Relaxed structures: Pnma Ca2SiO4(100) on R-3m TlErS2(0001)

3 cells of Ca2SiO4(100) on 8 of TlErS2(0001), with [010] along [1-100]; the film is strained by +3.7% and +1.3% in the plane and −2.5% along its normal. The learned potential PET-MAD placed the film on the substrate, for up to three pairs of terminations. DFT then relaxed up to 6 Å on each side of the interface, with the rest of the substrate held and the rest of the film rigid, and the same atoms of each slab alone.

The strained slab of Pnma Ca2SiO4(100) alone (48 Ca, 96 O and 24 Si atoms), relaxed in r2SCAN+rVV10:
168
Lattice="-5.9181 -3.4168 0 7.8907 -13.6672 0 0 0 33.6" pbc="T T F"
Ca 5.284 -9.622 6.735
Ca 2.654 -5.067 6.735
Ca 0.023 -0.51 6.735
O 3.442 -15.997 6.976
O 5.808 -14.63 6.977
O 0.812 -11.441 6.976
O 3.178 -10.074 6.977
O -1.819 -6.886 6.976
O 0.548 -5.519 6.977
Si 2.276 -11.245 7.694
Si -0.354 -6.69 7.694
Si -2.984 -2.134 7.694
O 3.075 -12.628 7.978
O 0.445 -8.072 7.978
O -2.185 -3.516 7.978
O 6.051 -10.95 8.227
O 3.42 -6.394 8.227
O 0.79 -1.839 8.227
Ca 2.371 -14.683 8.679
Ca 5.207 -13.047 8.681
Ca -0.259 -10.128 8.679
Ca 2.577 -8.491 8.681
Ca -2.889 -5.572 8.679
Ca -0.053 -3.935 8.681
O 4.516 -15.124 9.169
O 1.885 -10.569 9.169
O -0.745 -6.013 9.168
O 7.49 -13.442 9.514
O 4.86 -8.886 9.514
O 2.229 -4.33 9.514
Si 5.671 -10.291 9.731
Si 3.04 -5.735 9.73
Si 0.41 -1.18 9.73
O 1.205 -13.61 10.477
O 4.861 -11.5 10.478
O -1.425 -9.054 10.477
O 2.231 -6.944 10.478
O -4.056 -4.498 10.477
O -0.399 -2.389 10.478
Ca 2.543 -11.707 10.995
Ca -0.087 -7.151 10.995
Ca -2.717 -2.596 10.995
Ca 6.83 -12.288 11.696
Ca 4.2 -7.732 11.696
Ca 1.569 -3.176 11.696
O 3.226 -15.511 12.279
O 5.506 -14.209 12.281
O 0.596 -10.955 12.279
O 2.875 -9.653 12.281
O -2.034 -6.4 12.279
O 0.245 -5.098 12.281
Si 4.031 -14.282 13.023
Si 1.401 -9.727 13.023
Si -1.229 -5.171 13.023
O 3.204 -12.869 13.1
O 0.574 -8.313 13.1
O -2.056 -3.757 13.1
O 6.238 -11.278 13.632
O 3.608 -6.722 13.632
O 0.977 -2.167 13.632
Ca 1.044 -12.519 14.079
Ca 4.001 -10.81 14.075
Ca -1.586 -7.964 14.079
Ca 1.371 -6.254 14.075
Ca -4.217 -3.408 14.079
Ca -1.259 -1.698 14.075
O 4.393 -14.897 14.52
O 1.763 -10.341 14.52
O -0.867 -5.785 14.52
O 7.427 -13.308 15.051
Si 6.598 -11.895 15.13
O 4.796 -8.752 15.051
Si 3.968 -7.339 15.13
O 2.166 -4.196 15.051
Si 1.338 -2.784 15.13
O 1.486 -14.083 15.874
O 5.124 -11.968 15.87
O -1.144 -9.527 15.874
O 2.494 -7.412 15.87
O -3.775 -4.972 15.874
O -0.137 -2.856 15.87
Ca 3.8 -13.89 16.457
Ca 1.17 -9.334 16.457
Ca -1.46 -4.779 16.457
Ca 5.446 -9.904 17.144
Ca 2.816 -5.348 17.144
Ca 0.186 -0.793 17.144
O 3.481 -15.954 17.727
O 5.761 -14.651 17.727
O 0.851 -11.398 17.727
O 3.131 -10.096 17.727
O -1.779 -6.843 17.727
O 0.5 -5.54 17.727
O 3.151 -12.739 18.546
Si 2.325 -11.325 18.469
O 0.521 -8.183 18.546
Si -0.306 -6.769 18.469
O -2.109 -3.628 18.546
Si -2.936 -2.214 18.469
O 6.036 -10.913 19.08
O 3.406 -6.358 19.08
O 0.776 -1.802 19.08
Ca 2.355 -14.798 19.523
Ca 5.315 -13.09 19.524
Ca -0.275 -10.242 19.523
Ca 2.685 -8.534 19.524
Ca -2.905 -5.686 19.523
Ca 0.055 -3.978 19.524
O 4.592 -15.267 19.967
O 1.962 -10.711 19.967
O -0.669 -6.155 19.967
O 7.478 -13.44 20.499
O 4.848 -8.884 20.499
O 2.217 -4.328 20.499
Si 5.676 -10.297 20.577
Si 3.045 -5.741 20.577
Si 0.415 -1.185 20.577
O 1.233 -13.639 21.316
O 4.871 -11.525 21.322
O -1.398 -9.084 21.316
O 2.24 -6.969 21.322
O -4.028 -4.528 21.316
O -0.39 -2.413 21.322
Ca 2.557 -11.716 21.904
Ca -0.073 -7.161 21.904
Ca -2.703 -2.605 21.904
Ca 6.818 -12.277 22.608
Ca 4.188 -7.722 22.608
Ca 1.557 -3.166 22.608
O 3.218 -15.483 23.113
O 5.477 -14.177 23.116
O 0.588 -10.927 23.113
O 2.847 -9.621 23.116
O -2.042 -6.371 23.113
O 0.216 -5.066 23.116
Si 4.022 -14.269 23.856
Si 1.392 -9.713 23.856
Si -1.238 -5.157 23.856
O 3.212 -12.863 24.05
O 0.581 -8.308 24.05
O -2.049 -3.752 24.05
O 6.159 -11.136 24.435
O 3.529 -6.581 24.435
O 0.899 -2.025 24.435
Ca 0.94 -12.473 24.911
Ca 4.01 -10.698 24.913
Ca -1.69 -7.918 24.911
Ca 1.38 -6.142 24.913
Ca -4.32 -3.362 24.911
Ca -1.25 -1.586 24.913
O 4.399 -14.921 25.364
O 1.768 -10.366 25.364
O -0.862 -5.81 25.364
O 7.348 -13.19 25.626
O 4.718 -8.635 25.626
O 2.087 -4.079 25.626
Si 6.55 -11.809 25.913
Si 3.919 -7.253 25.913
Si 1.289 -2.697 25.913
O 1.538 -14.05 26.622
O 5.079 -12.008 26.624
O -1.093 -9.494 26.622
O 2.449 -7.452 26.624
O -3.723 -4.938 26.622
O -0.181 -2.896 26.624
Ca 3.66 -13.637 26.91
Ca 1.03 -9.081 26.91
Ca -1.601 -4.526 26.91
